Relaxed crystal structures

TlBSe3 (Cc), relaxed in r2SCAN:
{"group": "Cc", "cell": {"a": 7.366, "b": 12.324, "c": 6.207, "beta": 116.77}, "sites": [["Tl", "4a", 0, 0.169, 0], ["B", "4a", 0.0341, 0.4774, 0.5981], ["Se", "4a", 0.208, 0.4481, 0.9583], ["Se", "4a", 0.2748, 0.066, 0.5415], ["Se", "4a", 0.4214, 0.1643, 0.9096]]}

Tl3BSe3 (P21/m), relaxed in r2SCAN:
{"group": "P2_1/m", "cell": {"a": 5.723, "b": 10.245, "c": 6.893, "beta": 97.12}, "sites": [["Tl", "2e", 0.1798, 0.25, 0.0098], ["Tl", "4f", 0.2763, 0.5527, 0.6684], ["B", "2e", 0.6117, 0.25, 0.7375], ["Se", "2e", 0.3201, 0.25, 0.5559], ["Se", "4f", 0.2444, 0.5839, 0.1726]]}

K2B2Se7 (C2/c), relaxed in r2SCAN:
{"group": "C2/c", "cell": {"a": 15.73, "b": 7.125, "c": 12.352, "beta": 121.28}, "sites": [["K", "8f", 0.1024, 0.222, 0.0228], ["B", "8f", 0.1163, 0.2743, 0.3486], ["Se", "4e", 0, 0.4606, 0.25], ["Se", "8f", 0.0822, 0.011, 0.2695], ["Se", "8f", 0.1301, 0.301, 0.5217], ["Se", "8f", 0.2292, 0.3832, 0.3321]]}

Tl2B2Se7 (C2/c), relaxed in r2SCAN:
{"group": "C2/c", "cell": {"a": 15.546, "b": 7.199, "c": 12.186, "beta": 120.49}, "sites": [["Tl", "8f", 0.1041, 0.2197, 0.0311], ["B", "8f", 0.1161, 0.2787, 0.3499], ["Se", "4e", 0, 0.463, 0.25], ["Se", "8f", 0.0833, 0.0181, 0.2713], ["Se", "8f", 0.1304, 0.3053, 0.5253], ["Se", "8f", 0.2306, 0.3834, 0.3316]]}

Rb3BAs2 (C2/c), relaxed in r2SCAN:
{"group": "C2/c", "cell": {"a": 9.796, "b": 9.463, "c": 9.677, "beta": 111.1}, "sites": [["Rb", "4e", 0, 0.1498, 0.25], ["Rb", "8f", 0.206, 0.4468, 0.9822], ["B", "4e", 0, 0.783, 0.25], ["As", "8f", 0.1253, 0.2205, 0.643]]}
